Relaxed structures from a DFT study of Co at the Σ9 (114)[1-10] symmetric tilt grain boundary in bcc W

They can include metastable forms and reference structures, such as a clean host or a free molecule. Learned potentials proposed many of the starting structures, and made any amorphous part.

A periodic cell (CoW135, net moment 1.5 μB), relaxed in r2SCAN with the first 16 atoms held:
136
Lattice="8.9633 0 0 0 9.507 0 0 0 26.0919" pbc="T T T"
W 3.361 2.418 0.053
W 7.843 2.418 0.053
W 1.12 7.172 0.053
W 5.602 7.172 0.053
W 1.12 4.507 0.353
W 5.602 4.507 0.353
W 3.361 9.26 0.353
W 7.843 9.26 0.353
W 1.12 1.887 1.449
W 5.602 1.887 1.449
W 3.361 6.64 1.449
W 7.843 6.64 1.449
W 1.12 1.801 24.786
W 5.602 1.801 24.786
W 3.361 6.554 24.786
W 7.843 6.554 24.786
W 3.36 4.041 2.127
W 7.842 4.041 2.126
W 1.119 8.794 2.128
W 5.602 8.794 2.127
W 3.36 1.349 2.872
W 7.842 1.349 2.872
W 1.121 6.103 2.873
W 5.6 6.102 2.873
W 1.119 3.479 3.617
W 5.601 3.479 3.617
W 3.36 8.234 3.618
W 7.842 8.233 3.615
W 1.121 0.82 4.381
W 5.601 0.819 4.381
W 3.36 5.573 4.38
W 7.842 5.573 4.378
W 3.361 2.943 5.115
W 7.842 2.942 5.11
W 1.121 7.697 5.111
W 5.6 7.697 5.111
W 3.361 0.305 5.864
W 7.842 0.305 5.862
W 1.12 5.057 5.864
W 5.602 5.057 5.864
W 1.122 2.415 6.621
W 5.599 2.415 6.621
W 3.361 7.173 6.619
W 7.842 7.172 6.615
W 3.36 4.525 7.372
W 7.842 4.524 7.358
W 1.123 9.284 7.372
W 5.599 9.284 7.372
W 3.36 1.894 8.126
W 7.842 1.893 8.107
W 1.119 6.645 8.102
W 5.602 6.646 8.102
W 7.843 8.77 8.838
W 1.12 4.008 8.852
W 5.601 4.008 8.852
W 3.361 8.773 8.852
W 1.13 1.349 9.634
W 5.591 1.35 9.634
W 3.361 6.1 9.611
W 7.842 6.106 9.604
W 3.361 3.478 10.405
W 7.842 3.492 10.361
W 1.123 8.243 10.368
W 5.597 8.243 10.369
W 7.842 0.778 11.046
W 1.126 5.526 11.053
W 5.596 5.526 11.051
W 3.359 0.829 11.156
W 7.843 7.705 11.747
W 1.144 2.953 11.783
W 5.578 2.952 11.782
W 3.361 7.726 11.761
Co 3.363 2.379 13.104
W 7.844 2.367 13.098
W 1.135 7.088 13.104
W 5.589 7.088 13.103
W 3.36 4.972 13.235
W 1.184 0.301 13.35
W 5.543 0.3 13.355
W 7.845 5.032 13.427
W 1.156 2.859 14.448
W 5.57 2.858 14.449
W 3.363 7.641 14.49
W 7.845 7.637 14.472
W 3.362 0.752 15.047
W 7.844 0.731 15.136
W 1.129 5.467 15.139
W 5.596 5.466 15.138
W 3.363 3.411 15.838
W 7.845 3.414 15.889
W 1.129 8.178 15.88
W 5.598 8.179 15.879
W 1.131 1.282 16.614
W 5.595 1.282 16.614
W 3.363 6.03 16.629
W 7.844 6.037 16.625
W 1.122 3.934 17.378
W 5.603 3.934 17.379
W 3.362 8.694 17.393
W 7.844 8.694 17.391
W 3.363 1.814 18.097
W 7.844 1.815 18.113
W 1.122 6.565 18.119
W 5.604 6.565 18.119
W 3.362 4.45 18.859
W 7.844 4.452 18.873
W 1.122 9.209 18.863
W 5.602 9.209 18.863
W 1.122 2.34 19.621
W 5.601 2.34 19.622
W 3.361 7.093 19.623
W 7.843 7.095 19.623
W 3.361 0.23 20.374
W 7.843 0.23 20.374
W 1.119 4.982 20.371
W 5.603 4.982 20.371
W 3.361 2.86 21.106
W 7.843 2.859 21.108
W 1.12 7.613 21.11
W 5.603 7.614 21.11
W 1.121 0.738 21.852
W 5.603 0.738 21.852
W 3.362 5.492 21.852
W 7.843 5.492 21.853
W 1.12 3.399 22.622
W 5.603 3.399 22.622
W 3.361 8.153 22.62
W 7.843 8.152 22.622
W 3.361 1.266 23.389
W 7.842 1.265 23.391
W 1.121 6.019 23.387
W 5.601 6.019 23.388
W 3.361 3.973 24.061
W 7.843 3.973 24.06
W 1.122 8.726 24.06
W 5.602 8.727 24.061

A periodic cell (CoW136), relaxed in r2SCAN with the first 16 atoms held:
137
Lattice="8.9633 0 0 0 9.507 0 0 0 26.0919" pbc="T T T"
W 3.361 2.418 0.053
W 7.843 2.418 0.053
W 1.12 7.172 0.053
W 5.602 7.172 0.053
W 1.12 4.507 0.353
W 5.602 4.507 0.353
W 3.361 9.26 0.353
W 7.843 9.26 0.353
W 1.12 1.887 1.449
W 5.602 1.887 1.449
W 3.361 6.64 1.449
W 7.843 6.64 1.449
W 1.12 1.801 24.786
W 5.602 1.801 24.786
W 3.361 6.554 24.786
W 7.843 6.554 24.786
W 3.361 4.04 2.111
W 7.842 4.041 2.112
W 1.119 8.794 2.108
W 5.601 8.795 2.109
W 3.359 1.345 2.854
W 7.842 1.345 2.854
W 1.118 6.098 2.856
W 5.601 6.098 2.857
W 1.119 3.478 3.595
W 5.601 3.477 3.596
W 3.359 8.231 3.592
W 7.841 8.231 3.596
W 1.118 0.815 4.356
W 5.6 0.815 4.356
W 3.36 5.568 4.354
W 7.841 5.568 4.355
W 3.36 2.938 5.079
W 7.842 2.938 5.082
W 1.116 7.692 5.075
W 5.6 7.693 5.077
W 3.36 0.298 5.826
W 7.84 0.299 5.829
W 1.118 5.052 5.83
W 5.602 5.051 5.829
W 1.117 2.41 6.576
W 5.603 2.411 6.579
W 3.36 7.165 6.572
W 7.839 7.165 6.58
W 3.358 4.517 7.317
W 7.841 4.521 7.327
W 1.113 9.271 7.324
W 5.603 9.274 7.327
W 1.114 6.642 8.047
W 5.597 6.643 8.049
W 3.361 1.882 8.054
W 7.842 1.89 8.069
W 1.119 3.997 8.802
W 5.598 3.995 8.796
W 3.355 8.761 8.792
W 7.838 8.76 8.804
W 1.118 1.327 9.546
W 3.351 6.111 9.542
W 5.607 1.332 9.553
W 7.834 6.101 9.568
W 3.363 3.468 10.306
W 7.841 3.479 10.345
W 1.112 8.226 10.328
W 5.594 8.237 10.327
W 3.363 0.755 10.993
W 7.849 0.776 11.03
W 1.155 5.543 10.956
W 5.526 5.556 10.967
W 1.173 2.864 11.698
W 5.587 2.902 11.712
W 3.331 7.716 11.722
W 7.833 7.706 11.732
W 3.377 2.306 13.088
W 7.881 2.376 13.101
Co 0.291 4.693 13.114
W 7.009 4.957 13.108
W 1.129 7.107 13.111
W 5.581 7.182 13.107
W 3.498 4.965 13.322
W 1.126 0.257 13.396
W 5.619 0.32 13.444
W 1.173 2.841 14.527
W 5.598 2.87 14.523
W 7.847 7.627 14.513
W 3.343 7.652 14.506
W 3.367 0.719 15.198
W 7.856 0.725 15.166
W 1.164 5.5 15.259
W 5.545 5.516 15.257
W 3.37 3.412 15.934
W 7.852 3.438 15.899
W 1.12 8.164 15.935
W 5.609 8.181 15.93
W 1.125 1.272 16.678
W 5.612 1.278 16.677
W 3.363 6.05 16.691
W 7.846 6.043 16.687
W 1.127 3.936 17.437
W 5.608 3.932 17.447
W 3.363 8.697 17.437
W 7.845 8.698 17.433
W 7.85 1.823 18.15
W 3.366 1.816 18.166
W 1.122 6.578 18.184
W 5.604 6.579 18.182
W 3.363 4.454 18.915
W 7.847 4.457 18.908
W 1.122 9.212 18.914
W 5.609 9.214 18.909
W 1.122 2.343 19.663
W 5.607 2.344 19.66
W 3.366 7.1 19.668
W 7.844 7.1 19.664
W 3.364 0.233 20.406
W 7.844 0.233 20.405
W 1.123 4.987 20.41
W 5.606 4.986 20.412
W 3.364 2.863 21.143
W 7.846 2.863 21.141
W 1.123 7.62 21.148
W 5.603 7.619 21.148
W 1.124 0.743 21.879
W 5.605 0.741 21.879
W 3.364 5.494 21.88
W 7.845 5.495 21.879
W 1.122 3.403 22.645
W 5.604 3.403 22.644
W 3.362 8.157 22.649
W 7.845 8.158 22.647
W 3.362 1.267 23.405
W 7.844 1.268 23.403
W 1.12 6.018 23.409
W 5.603 6.019 23.408
W 3.363 3.976 24.078
W 7.844 3.976 24.078
W 1.121 8.733 24.081
W 5.604 8.733 24.081

A periodic cell (CoW136), relaxed in r2SCAN with the first 16 atoms held:
137
Lattice="8.9633 0 0 0 9.507 0 0 0 26.0919" pbc="T T T"
W 3.361 2.418 0.053
W 7.843 2.418 0.053
W 1.12 7.172 0.053
W 5.602 7.172 0.053
W 1.12 4.507 0.353
W 5.602 4.507 0.353
W 3.361 9.26 0.353
W 7.843 9.26 0.353
W 1.12 1.887 1.449
W 5.602 1.887 1.449
W 3.361 6.64 1.449
W 7.843 6.64 1.449
W 1.12 1.801 24.786
W 5.602 1.801 24.786
W 3.361 6.554 24.786
W 7.843 6.554 24.786
W 3.362 4.045 2.107
W 7.841 4.045 2.106
W 1.12 8.799 2.106
W 5.601 8.8 2.106
W 1.12 6.104 2.848
W 3.359 1.353 2.853
W 7.842 1.353 2.854
W 5.602 6.106 2.852
W 1.12 3.488 3.586
W 5.601 3.489 3.587
W 3.36 8.239 3.588
W 7.842 8.24 3.588
W 1.119 0.828 4.344
W 5.601 0.828 4.347
W 3.361 5.58 4.351
W 7.842 5.58 4.351
W 3.36 2.954 5.072
W 7.843 2.954 5.073
W 1.12 7.706 5.069
W 5.601 7.706 5.073
W 3.362 0.318 5.818
W 7.841 0.317 5.819
W 1.121 5.069 5.815
W 5.602 5.068 5.822
W 1.12 2.441 6.553
W 5.602 2.437 6.566
W 3.362 7.179 6.566
W 7.842 7.179 6.566
W 3.36 4.542 7.325
W 7.843 4.542 7.325
W 1.119 9.298 7.296
W 5.601 9.293 7.304
W 3.366 1.914 8.045
W 7.837 1.914 8.045
W 1.12 6.653 8.042
W 5.602 6.661 8.055
W 1.12 4.036 8.793
W 5.602 4.037 8.796
W 3.371 8.781 8.772
W 7.832 8.781 8.773
W 1.12 1.404 9.486
W 5.601 1.384 9.531
W 3.365 6.12 9.561
W 7.838 6.12 9.56
W 1.12 8.21 10.217
W 3.363 3.522 10.328
W 7.84 3.521 10.328
W 5.602 8.253 10.31
W 3.401 0.816 10.959
W 7.801 0.815 10.959
W 5.602 5.546 11.01
W 1.12 5.589 11.034
W 1.121 3.019 11.72
W 5.603 2.954 11.724
W 3.374 7.709 11.712
W 7.83 7.709 11.712
W 1.12 0.341 12.263
W 3.372 2.335 13.107
W 7.834 2.331 13.109
W 5.602 7.117 13.094
W 1.121 7.223 13.107
W 3.317 5.011 13.414
W 7.887 5.01 13.411
W 5.602 0.247 13.455
Co 1.119 0.134 14.429
W 1.122 2.818 14.506
W 5.603 2.878 14.493
W 3.361 7.635 14.527
W 7.844 7.634 14.527
W 1.12 5.448 15.138
W 3.393 0.73 15.24
W 7.812 0.73 15.242
W 5.603 5.472 15.171
W 3.36 3.394 15.924
W 7.846 3.394 15.924
W 5.603 8.141 15.935
W 1.12 8.039 16.075
W 5.602 1.274 16.69
W 3.368 6.004 16.67
W 7.836 6.004 16.67
W 1.121 1.288 16.781
W 1.121 3.915 17.435
W 5.602 3.927 17.429
W 3.368 8.67 17.461
W 7.837 8.67 17.462
W 3.365 1.804 18.184
W 7.839 1.804 18.184
W 1.121 6.519 18.208
W 5.603 6.549 18.163
W 3.365 4.437 18.914
W 7.839 4.436 18.914
W 1.121 9.185 18.945
W 5.602 9.193 18.923
W 1.121 2.335 19.692
W 5.601 2.333 19.674
W 3.366 7.076 19.678
W 7.837 7.076 19.678
W 3.363 0.219 20.421
W 7.841 0.219 20.421
W 1.12 4.967 20.418
W 5.602 4.971 20.41
W 5.602 7.603 21.15
W 3.363 2.853 21.151
W 7.84 2.853 21.151
W 1.12 7.6 21.162
W 1.121 0.732 21.892
W 5.602 0.732 21.886
W 3.363 5.483 21.885
W 7.842 5.482 21.885
W 1.121 3.398 22.659
W 5.602 3.396 22.651
W 3.363 8.149 22.653
W 7.841 8.149 22.653
W 3.361 1.26 23.412
W 7.842 1.26 23.413
W 1.121 6.014 23.408
W 5.602 6.013 23.41
W 3.362 3.975 24.084
W 7.843 3.975 24.083
W 1.12 8.727 24.086
W 5.603 8.727 24.082

A periodic cell (CoW135, net moment 1.7 μB), relaxed in r2SCAN with the first 16 atoms held:
136
Lattice="8.9633 0 0 0 9.507 0 0 0 26.0919" pbc="T T T"
W 3.361 2.418 0.053
W 7.843 2.418 0.053
W 1.12 7.172 0.053
W 5.602 7.172 0.053
W 1.12 4.507 0.353
W 5.602 4.507 0.353
W 3.361 9.26 0.353
W 7.843 9.26 0.353
W 1.12 1.887 1.449
W 5.602 1.887 1.449
W 3.361 6.64 1.449
W 7.843 6.64 1.449
W 1.12 1.801 24.786
W 5.602 1.801 24.786
W 3.361 6.554 24.786
W 7.843 6.554 24.786
W 3.361 4.035 2.124
W 7.842 4.035 2.124
W 1.12 8.79 2.126
W 5.601 8.789 2.126
W 3.36 1.342 2.869
W 7.842 1.341 2.869
W 1.12 6.094 2.87
W 5.601 6.094 2.868
W 1.119 3.471 3.616
W 5.601 3.47 3.613
W 3.36 8.223 3.612
W 7.842 8.223 3.612
W 1.119 0.806 4.377
W 5.601 0.807 4.375
W 3.361 5.56 4.377
W 7.842 5.561 4.377
W 3.36 2.928 5.105
W 7.842 2.928 5.105
W 1.12 7.677 5.108
W 5.601 7.682 5.105
W 3.36 0.287 5.857
W 7.843 0.287 5.857
W 1.12 5.034 5.865
W 5.601 5.042 5.854
W 1.12 2.397 6.614
W 5.602 2.398 6.61
W 3.358 7.148 6.609
W 7.845 7.148 6.609
W 3.358 4.503 7.364
W 7.845 4.503 7.364
W 1.12 9.256 7.364
W 5.601 9.257 7.355
W 3.358 1.867 8.097
W 7.845 1.867 8.098
W 1.12 6.611 8.11
W 5.601 6.622 8.092
W 5.602 3.994 8.824
W 3.361 8.741 8.835
W 7.843 8.741 8.834
W 1.12 3.962 8.868
W 1.12 1.315 9.607
W 5.601 1.331 9.6
W 3.347 6.069 9.61
W 7.855 6.069 9.61
W 3.357 3.456 10.382
W 7.845 3.457 10.383
W 1.119 8.205 10.362
W 5.601 8.223 10.357
W 3.346 0.755 11.039
W 7.857 0.754 11.039
W 5.602 5.508 11.03
W 1.121 5.41 11.101
Co 1.121 2.832 11.678
W 5.602 2.931 11.741
W 3.361 7.667 11.734
W 7.843 7.668 11.735
W 3.308 2.41 13.044
W 7.898 2.41 13.044
W 1.121 7.089 13.09
W 5.602 7.128 13.082
W 1.123 0.287 13.275
W 5.604 0.321 13.425
W 3.409 5.064 13.44
W 7.798 5.064 13.439
W 1.121 2.951 14.403
W 5.604 2.905 14.475
W 3.354 7.669 14.481
W 7.853 7.669 14.481
W 3.354 0.775 15.103
W 7.854 0.775 15.103
W 1.122 5.511 15.158
W 5.604 5.512 15.154
W 3.355 3.447 15.879
W 7.853 3.447 15.88
W 1.122 8.209 15.889
W 5.604 8.214 15.883
W 1.122 1.319 16.608
W 5.604 1.318 16.625
W 3.363 6.072 16.641
W 7.844 6.072 16.641
W 1.122 3.967 17.384
W 5.604 3.966 17.398
W 3.362 8.729 17.393
W 7.845 8.729 17.393
W 3.359 1.842 18.111
W 7.848 1.843 18.111
W 1.122 6.596 18.126
W 5.603 6.596 18.125
W 3.361 4.478 18.874
W 7.844 4.478 18.874
W 1.121 9.235 18.869
W 5.603 9.236 18.868
W 1.121 2.361 19.625
W 5.602 2.363 19.628
W 3.362 7.119 19.63
W 7.842 7.119 19.63
W 3.362 0.251 20.378
W 7.843 0.251 20.378
W 1.121 5.003 20.376
W 5.602 5.004 20.38
W 3.362 2.877 21.111
W 7.843 2.877 21.111
W 1.121 7.632 21.114
W 5.602 7.632 21.114
W 1.121 0.753 21.855
W 5.603 0.753 21.856
W 3.362 5.506 21.857
W 7.843 5.507 21.857
W 1.121 3.411 22.626
W 5.603 3.41 22.626
W 3.361 8.165 22.627
W 7.843 8.165 22.627
W 3.36 1.274 23.391
W 7.843 1.274 23.392
W 1.12 6.029 23.39
W 5.602 6.028 23.39
W 3.361 3.978 24.064
W 7.844 3.978 24.064
W 1.121 8.732 24.065
W 5.602 8.732 24.064

A periodic cell (CoW136, net moment 0.8 μB), relaxed in r2SCAN with the first 16 atoms held:
137
Lattice="8.9633 0 0 0 9.507 0 0 0 26.0919" pbc="T T T"
W 3.361 2.418 0.053
W 7.843 2.418 0.053
W 1.12 7.172 0.053
W 5.602 7.172 0.053
W 1.12 4.507 0.353
W 5.602 4.507 0.353
W 3.361 9.26 0.353
W 7.843 9.26 0.353
W 1.12 1.887 1.449
W 5.602 1.887 1.449
W 3.361 6.64 1.449
W 7.843 6.64 1.449
W 1.12 1.801 24.786
W 5.602 1.801 24.786
W 3.361 6.554 24.786
W 7.843 6.554 24.786
W 3.361 4.043 2.107
W 7.841 4.043 2.107
W 1.119 8.796 2.104
W 5.601 8.795 2.107
W 3.36 1.347 2.851
W 7.842 1.347 2.85
W 1.12 6.101 2.851
W 5.601 6.101 2.852
W 1.119 3.483 3.582
W 5.601 3.482 3.587
W 3.361 8.233 3.588
W 7.841 8.233 3.588
W 1.12 0.819 4.343
W 5.601 0.819 4.347
W 3.362 5.571 4.351
W 7.841 5.571 4.351
W 3.361 2.944 5.072
W 7.841 2.944 5.072
W 1.119 7.694 5.064
W 5.601 7.695 5.073
W 3.362 0.304 5.817
W 7.841 0.304 5.817
W 1.12 5.054 5.817
W 5.602 5.056 5.825
W 1.12 2.427 6.548
W 5.602 2.423 6.563
W 3.365 7.164 6.566
W 7.838 7.164 6.565
W 3.363 4.523 7.324
W 7.839 4.523 7.324
W 1.119 9.276 7.293
W 5.601 9.277 7.307
W 3.365 1.898 8.04
W 7.838 1.898 8.04
W 1.12 6.618 8.021
W 5.601 6.642 8.06
W 1.12 4.011 8.798
W 5.602 4.019 8.803
W 3.368 8.761 8.774
W 7.835 8.761 8.774
W 1.119 1.385 9.459
W 5.6 1.365 9.527
W 3.369 6.095 9.571
W 7.833 6.095 9.57
W 1.119 8.137 10.193
W 3.361 3.49 10.335
W 7.842 3.49 10.335
W 5.601 8.226 10.325
W 3.409 0.804 10.952
W 7.793 0.803 10.951
W 1.119 5.546 11.033
W 5.601 5.532 11.021
W 1.12 2.943 11.735
W 5.603 2.939 11.736
W 3.369 7.723 11.718
W 7.834 7.723 11.718
Co 1.117 0.307 11.818
W 3.35 2.319 13.102
W 7.856 2.318 13.102
W 5.603 7.111 13.1
W 1.12 7.192 13.098
W 5.604 0.24 13.45
W 3.336 5.001 13.396
W 7.871 5.001 13.394
W 1.122 0.236 13.997
W 1.122 2.903 14.539
W 5.604 2.873 14.495
W 3.369 7.622 14.529
W 7.837 7.622 14.53
W 1.122 5.486 15.158
W 5.604 5.471 15.176
W 3.4 0.736 15.253
W 7.809 0.737 15.254
W 3.365 3.419 15.938
W 7.843 3.419 15.937
W 5.604 8.157 15.946
W 1.123 8.127 16.031
W 5.604 1.289 16.7
W 3.365 6.028 16.675
W 7.842 6.028 16.675
W 1.123 1.306 16.776
W 1.122 3.939 17.45
W 5.604 3.942 17.433
W 3.374 8.685 17.468
W 7.833 8.684 17.469
W 3.369 1.819 18.187
W 7.838 1.818 18.187
W 1.122 6.553 18.185
W 5.604 6.563 18.167
W 3.363 4.454 18.915
W 7.843 4.454 18.915
W 1.122 9.206 18.945
W 5.603 9.206 18.93
W 5.603 2.346 19.676
W 1.121 2.351 19.695
W 3.364 7.088 19.677
W 7.841 7.089 19.677
W 3.363 0.231 20.422
W 7.843 0.23 20.423
W 1.121 4.983 20.421
W 5.603 4.982 20.415
W 3.363 2.863 21.155
W 7.843 2.863 21.154
W 1.121 7.612 21.158
W 5.603 7.614 21.151
W 1.122 0.74 21.893
W 5.603 0.741 21.888
W 3.364 5.493 21.886
W 7.843 5.492 21.886
W 1.121 3.405 22.659
W 5.603 3.404 22.653
W 3.362 8.155 22.655
W 7.844 8.155 22.655
W 3.361 1.266 23.411
W 7.843 1.267 23.411
W 1.121 6.017 23.413
W 5.603 6.018 23.412
W 3.363 3.978 24.086
W 7.843 3.977 24.086
W 1.121 8.731 24.085
W 5.603 8.73 24.083

A periodic cell (CoW135, net moment 1.8 μB), relaxed in r2SCAN with the first 16 atoms held:
136
Lattice="8.9633 0 0 0 9.507 0 0 0 26.0919" pbc="T T T"
W 3.361 2.418 0.053
W 7.843 2.418 0.053
W 1.12 7.172 0.053
W 5.602 7.172 0.053
W 1.12 4.507 0.353
W 5.602 4.507 0.353
W 3.361 9.26 0.353
W 7.843 9.26 0.353
W 1.12 1.887 1.449
W 5.602 1.887 1.449
W 3.361 6.64 1.449
W 7.843 6.64 1.449
W 1.12 1.801 24.786
W 5.602 1.801 24.786
W 3.361 6.554 24.786
W 7.843 6.554 24.786
W 3.36 4.041 2.125
W 7.843 4.042 2.125
W 1.12 8.795 2.124
W 5.601 8.796 2.124
W 3.359 1.351 2.871
W 7.843 1.352 2.871
W 1.119 6.104 2.869
W 5.601 6.104 2.869
W 1.12 3.482 3.615
W 5.601 3.482 3.613
W 3.36 8.237 3.612
W 7.842 8.237 3.612
W 1.12 0.824 4.378
W 5.601 0.824 4.376
W 3.36 5.577 4.376
W 7.843 5.576 4.377
W 3.36 2.947 5.108
W 7.842 2.947 5.108
W 1.12 7.702 5.107
W 5.601 7.702 5.106
W 3.36 0.311 5.859
W 7.843 0.311 5.859
W 1.12 5.061 5.858
W 5.602 5.062 5.854
W 1.12 2.422 6.618
W 5.602 2.422 6.612
W 3.36 7.176 6.61
W 7.843 7.176 6.61
W 3.359 4.531 7.363
W 7.844 4.531 7.363
W 1.12 9.29 7.364
W 5.601 9.288 7.358
W 3.358 1.901 8.106
W 7.844 1.901 8.107
W 1.12 6.654 8.096
W 5.601 6.653 8.095
W 5.602 4.02 8.835
W 3.361 8.778 8.839
W 7.843 8.778 8.839
W 1.12 4.018 8.853
W 1.12 1.365 9.636
W 5.601 1.363 9.605
W 3.362 6.112 9.6
W 7.84 6.112 9.601
W 3.353 3.496 10.383
W 7.85 3.496 10.383
W 1.12 8.244 10.357
W 5.601 8.256 10.361
W 1.12 5.55 11.047
W 5.602 5.534 11.041
W 3.357 0.796 11.067
W 7.845 0.796 11.067
W 3.36 7.709 11.746
W 7.842 7.71 11.747
W 1.12 2.994 11.838
W 5.602 2.953 11.751
W 1.123 0.292 13.089
W 3.336 2.342 13.141
W 7.869 2.341 13.141
W 1.121 7.102 13.12
W 5.602 7.114 13.095
W 5.603 0.283 13.404
W 3.362 5.015 13.413
W 7.843 5.013 13.412
Co 1.121 2.825 14.519
W 5.602 2.874 14.488
W 3.359 7.631 14.487
W 7.847 7.63 14.488
W 1.121 5.424 15.114
W 3.336 0.727 15.165
W 7.867 0.727 15.165
W 5.603 5.481 15.155
W 3.354 3.41 15.869
W 7.851 3.41 15.869
W 1.121 8.176 15.895
W 5.603 8.176 15.893
W 1.12 1.28 16.63
W 5.602 1.282 16.635
W 3.355 6.028 16.631
W 7.85 6.028 16.632
W 1.121 3.918 17.355
W 5.602 3.938 17.403
W 3.363 8.69 17.4
W 7.841 8.69 17.4
W 3.356 1.816 18.123
W 7.849 1.816 18.123
W 1.121 6.558 18.116
W 5.603 6.565 18.127
W 3.359 4.45 18.872
W 7.844 4.45 18.872
W 1.121 9.203 18.873
W 5.602 9.206 18.876
W 1.12 2.338 19.628
W 5.602 2.338 19.63
W 3.36 7.091 19.632
W 7.843 7.091 19.632
W 3.361 0.227 20.38
W 7.842 0.227 20.38
W 1.12 4.975 20.367
W 5.602 4.982 20.379
W 3.362 2.86 21.115
W 7.842 2.859 21.115
W 1.12 7.609 21.115
W 5.602 7.612 21.116
W 1.121 0.736 21.855
W 5.602 0.737 21.858
W 3.362 5.491 21.856
W 7.843 5.491 21.856
W 1.12 3.399 22.624
W 5.602 3.398 22.623
W 3.361 8.152 22.627
W 7.842 8.151 22.627
W 3.361 1.265 23.392
W 7.842 1.264 23.392
W 1.12 6.018 23.386
W 5.602 6.017 23.391
W 3.362 3.973 24.064
W 7.843 3.973 24.064
W 1.12 8.727 24.063
W 5.602 8.726 24.064

A periodic cell (CoW135, net moment 2 μB), relaxed in r2SCAN with the first 16 atoms held:
136
Lattice="8.9633 0 0 0 9.507 0 0 0 26.0919" pbc="T T T"
W 3.361 2.418 0.053
W 7.843 2.418 0.053
W 1.12 7.172 0.053
W 5.602 7.172 0.053
W 1.12 4.507 0.353
W 5.602 4.507 0.353
W 3.361 9.26 0.353
W 7.843 9.26 0.353
W 1.12 1.887 1.449
W 5.602 1.887 1.449
W 3.361 6.64 1.449
W 7.843 6.64 1.449
W 1.12 1.801 24.786
W 5.602 1.801 24.786
W 3.361 6.554 24.786
W 7.843 6.554 24.786
W 3.361 4.04 2.119
W 7.842 4.04 2.12
W 1.119 8.794 2.12
W 5.601 8.793 2.119
W 3.36 1.347 2.863
W 7.841 1.347 2.864
W 1.119 6.1 2.863
W 5.601 6.1 2.864
W 1.119 3.478 3.606
W 5.601 3.478 3.607
W 3.36 8.231 3.606
W 7.842 8.231 3.606
W 1.119 0.817 4.367
W 5.601 0.816 4.368
W 3.36 5.57 4.367
W 7.842 5.57 4.367
W 3.361 2.94 5.096
W 7.842 2.94 5.096
W 1.119 7.692 5.096
W 5.601 7.694 5.095
W 3.36 0.301 5.844
W 7.842 0.301 5.844
W 1.12 5.054 5.845
W 5.602 5.054 5.846
W 1.12 2.414 6.598
W 5.601 2.411 6.6
W 3.361 7.166 6.599
W 7.842 7.166 6.599
W 3.359 4.521 7.345
W 7.843 4.521 7.345
W 1.12 9.275 7.341
W 5.601 9.277 7.347
W 3.36 1.888 8.081
W 7.842 1.888 8.081
W 1.119 6.641 8.086
W 5.601 6.64 8.078
W 1.12 4.008 8.826
W 5.602 4.01 8.822
W 3.362 8.764 8.819
W 7.841 8.765 8.819
W 1.12 1.341 9.58
W 5.601 1.344 9.603
W 3.357 6.095 9.588
W 7.846 6.096 9.588
W 3.357 3.479 10.347
W 7.846 3.479 10.347
W 1.119 8.223 10.35
W 5.601 8.223 10.342
W 3.365 0.773 11.025
W 7.836 0.773 11.025
W 5.602 5.531 11.017
W 1.12 5.524 11.058
W 1.12 2.915 11.742
W 5.602 2.958 11.742
W 3.371 7.691 11.735
W 7.832 7.691 11.735
W 7.841 2.349 13.105
W 3.365 2.35 13.105
W 1.12 7.127 13.101
W 5.602 7.073 13.096
W 5.604 0.233 13.379
W 3.336 5.006 13.388
W 7.871 5.005 13.385
Co 1.122 0.29 13.582
W 1.122 2.881 14.503
W 5.604 2.881 14.486
W 3.368 7.639 14.486
W 7.838 7.639 14.487
W 1.122 5.488 15.139
W 3.362 0.734 15.176
W 7.845 0.733 15.177
W 5.604 5.479 15.17
W 3.36 3.42 15.915
W 7.848 3.42 15.915
W 1.122 8.185 15.888
W 5.604 8.168 15.902
W 5.603 1.283 16.641
W 3.359 6.041 16.643
W 7.848 6.041 16.643
W 1.122 1.287 16.663
W 1.121 3.947 17.414
W 5.603 3.945 17.408
W 3.363 8.698 17.415
W 7.843 8.698 17.415
W 3.362 1.82 18.143
W 7.845 1.82 18.144
W 1.122 6.57 18.139
W 5.603 6.573 18.139
W 3.362 4.458 18.891
W 7.843 4.458 18.891
W 1.121 9.208 18.888
W 5.602 9.212 18.888
W 1.121 2.345 19.643
W 5.602 2.344 19.643
W 3.362 7.097 19.641
W 7.842 7.097 19.641
W 3.361 0.234 20.392
W 7.843 0.233 20.393
W 1.121 4.987 20.39
W 5.602 4.987 20.389
W 3.363 2.865 21.125
W 7.842 2.865 21.125
W 1.12 7.615 21.127
W 5.602 7.617 21.125
W 1.121 0.741 21.865
W 5.602 0.741 21.866
W 3.363 5.495 21.866
W 7.843 5.495 21.866
W 1.121 3.404 22.635
W 5.602 3.402 22.632
W 3.361 8.155 22.633
W 7.843 8.155 22.633
W 3.361 1.266 23.399
W 7.842 1.266 23.399
W 1.12 6.021 23.395
W 5.602 6.02 23.396
W 3.361 3.976 24.07
W 7.844 3.975 24.07
W 1.12 8.729 24.07
W 5.603 8.729 24.07
